Relaxed structures: Au(001) on SiO2(101) (α-cristobalite structure)

The metal film is strained to fit the substrate, and the learned potential PET-MAD placed it. DFT then relaxed the substrate's upper half and the film's two nearest planes, with the rest of the film rigid.

The substrate's slab alone (96 O and 48 Si atoms), relaxed in r2SCAN+rVV10:
144
Lattice="-8.3358 4.8969 0 -8.3358 -9.7939 0 0 0 34.2651" pbc="T T F"
O -13.863 -2.092 5.5
O -5.527 -2.092 5.5
O -5.527 2.805 5.5
O -7.74 -8.296 6.55
O -7.74 -3.399 6.55
O -7.74 1.498 6.55
Si -14.497 -3.112 6.639
Si -6.161 -3.112 6.639
Si -6.161 1.785 6.639
Si -13.265 -6.033 6.72
O -13.737 -4.517 6.678
O -5.401 -4.517 6.678
Si -13.265 -1.136 6.72
Si -4.929 -1.136 6.72
O -5.401 0.38 6.678
O -11.669 -6.038 6.838
O -11.669 -1.141 6.838
O -3.333 -1.141 6.838
O -9.179 -5.47 7.425
O -9.179 -0.573 7.425
O -0.844 -0.573 7.425
Si -8.752 -8.835 7.697
O -10.084 -7.931 7.692
Si -8.752 -3.938 7.697
O -10.084 -3.034 7.692
Si -8.752 0.959 7.697
O -10.084 1.863 7.692
Si -10.458 -6.371 7.845
Si -10.458 -1.474 7.845
Si -2.122 -1.474 7.845
O -14.009 -2.089 7.857
O -5.673 -2.089 7.857
O -5.673 2.808 7.857
O -7.99 -8.707 9.103
O -7.99 -3.81 9.103
O -7.99 1.087 9.103
O -10.878 -6.062 9.364
O -10.878 -1.165 9.364
O -2.543 -1.165 9.364
O -14.089 -3.881 10.438
O -5.753 -3.881 10.438
O -5.753 1.016 10.438
Si -15.674 -4.156 10.53
Si -7.338 -4.156 10.53
Si -7.338 0.741 10.53
Si -11.242 -5.927 10.928
O -7.6 -5.707 10.88
Si -11.242 -1.03 10.928
Si -2.906 -1.03 10.928
O -7.6 -0.81 10.88
O -7.6 4.087 10.88
O -11.613 -4.384 11.217
O -11.613 0.513 11.217
O -3.277 0.513 11.217
O -12.52 -6.834 11.312
O -12.52 -1.937 11.312
O -4.184 -1.937 11.312
Si -12.93 -3.488 11.488
Si -4.594 -3.488 11.488
Si -4.594 1.408 11.488
O -8.035 -8.144 11.67
O -8.035 -3.247 11.67
O -8.035 1.65 11.67
O -9.984 -6.356 11.833
O -9.984 -1.459 11.833
O -1.648 -1.459 11.833
Si -8.396 -6.603 11.965
Si -8.396 -1.706 11.965
Si -8.396 3.191 11.965
O -13.508 -3.725 12.992
O -5.172 -3.725 12.992
O -5.172 1.172 12.992
O -7.939 -6.204 13.455
O -7.939 -1.307 13.455
O -7.939 3.59 13.455
Si -12.917 -3.689 14.498
Si -4.582 -3.689 14.498
O -11.418 -3.201 14.48
O -3.082 -3.201 14.48
Si -4.582 1.208 14.498
O -3.082 1.696 14.48
O -9.147 -8.993 14.551
O -9.147 -4.096 14.551
O -9.147 0.801 14.551
Si -8.606 -5.576 14.788
Si -8.606 -0.679 14.788
Si -8.606 4.218 14.788
O -13.104 -5.174 15.167
O -4.768 -5.174 15.167
O -4.768 -0.277 15.167
O -9.832 -6.43 15.372
O -13.913 -2.76 15.43
O -5.577 -2.76 15.43
O -9.832 -1.533 15.372
O -1.496 -1.533 15.372
O -5.577 2.137 15.43
Si -10.075 -8.048 15.55
Si -10.075 -3.151 15.55
Si -10.075 1.746 15.55
Si -14.172 -6.143 15.826
Si -5.837 -6.143 15.826
Si -5.837 -1.246 15.826
O -7.34 -5.619 15.852
O -7.34 -0.722 15.852
O -7.34 4.175 15.852
O -8.715 -8.137 16.751
O -11.127 -3.621 16.815
O -8.715 -3.24 16.751
O -11.127 1.276 16.815
O -2.792 1.276 16.815
O -8.715 1.657 16.751
O -13.942 -6.094 17.573
O -5.606 -6.094 17.573
O -5.606 -1.197 17.573
Si -8.457 -8.042 18.285
Si -8.457 -3.145 18.285
Si -8.457 1.752 18.285
Si -11.161 -3.935 18.367
Si -11.161 0.962 18.367
Si -2.825 0.962 18.367
O -11.534 -5.49 18.685
O -15.496 -4.058 18.736
O -7.16 -4.058 18.736
O -11.534 -0.593 18.685
O -3.198 -0.593 18.685
O -7.16 0.839 18.736
O -8.049 -6.544 18.808
Si -15.121 -5.594 18.792
Si -6.785 -5.594 18.792
O -8.049 -1.647 18.808
Si -6.785 -0.697 18.792
O -8.049 3.25 18.808
Si -12.803 -6.427 18.854
Si -12.803 -1.53 18.854
Si -4.467 -1.53 18.854
O -12.397 -3.057 19.008
O -4.061 -3.057 19.008
O -4.061 1.84 19.008
O -9.776 -8.495 19.135
O -9.776 -3.598 19.135
O -9.776 1.298 19.135
O -13.958 -5.939 19.896
O -5.622 -5.939 19.896
O -5.622 -1.042 19.896

The strained film alone (56 Au atoms), relaxed in r2SCAN+rVV10:
56
Lattice="-8.3358 4.8969 0 -8.3358 -9.7939 0 0 0 34.2651" pbc="T T F"
Au -6.978 -6.628 22.349
Au -9.955 -5.929 22.349
Au -12.932 -5.229 22.349
Au -15.909 -4.529 22.349
Au -6.382 -3.83 22.349
Au -9.359 -3.13 22.349
Au -12.337 -2.431 22.349
Au -2.81 -1.731 22.349
Au -5.787 -1.032 22.349
Au -8.764 -0.332 22.349
Au -11.741 0.367 22.349
Au -2.215 1.067 22.349
Au -5.192 1.767 22.349
Au -8.169 2.466 22.349
Au -8.762 -7.676 24.298
Au -11.739 -6.976 24.298
Au -5.189 -5.577 24.298
Au -8.166 -4.878 24.298
Au -11.143 -4.178 24.298
Au -14.12 -3.479 24.298
Au -4.594 -2.779 24.298
Au -7.571 -2.079 24.298
Au -10.548 -1.38 24.298
Au -1.021 -0.68 24.298
Au -3.998 0.019 24.298
Au -6.975 0.719 24.298
Au -9.952 1.418 24.298
Au -6.38 3.517 24.298
Au -6.97 -6.622 26.267
Au -9.947 -5.923 26.267
Au -12.924 -5.223 26.267
Au -15.901 -4.524 26.267
Au -6.374 -3.824 26.267
Au -9.351 -3.125 26.267
Au -12.328 -2.425 26.267
Au -2.802 -1.726 26.267
Au -5.779 -1.026 26.267
Au -8.756 -0.326 26.267
Au -11.733 0.373 26.267
Au -2.206 1.073 26.267
Au -5.183 1.772 26.267
Au -8.161 2.472 26.267
Au -8.756 -7.672 28.317
Au -11.733 -6.972 28.317
Au -5.184 -5.573 28.317
Au -8.161 -4.873 28.317
Au -11.138 -4.174 28.317
Au -14.115 -3.474 28.317
Au -4.588 -2.775 28.317
Au -7.565 -2.075 28.317
Au -10.542 -1.376 28.317
Au -1.016 -0.676 28.317
Au -3.993 0.023 28.317
Au -6.97 0.723 28.317
Au -9.947 1.423 28.317
Au -6.374 3.521 28.317
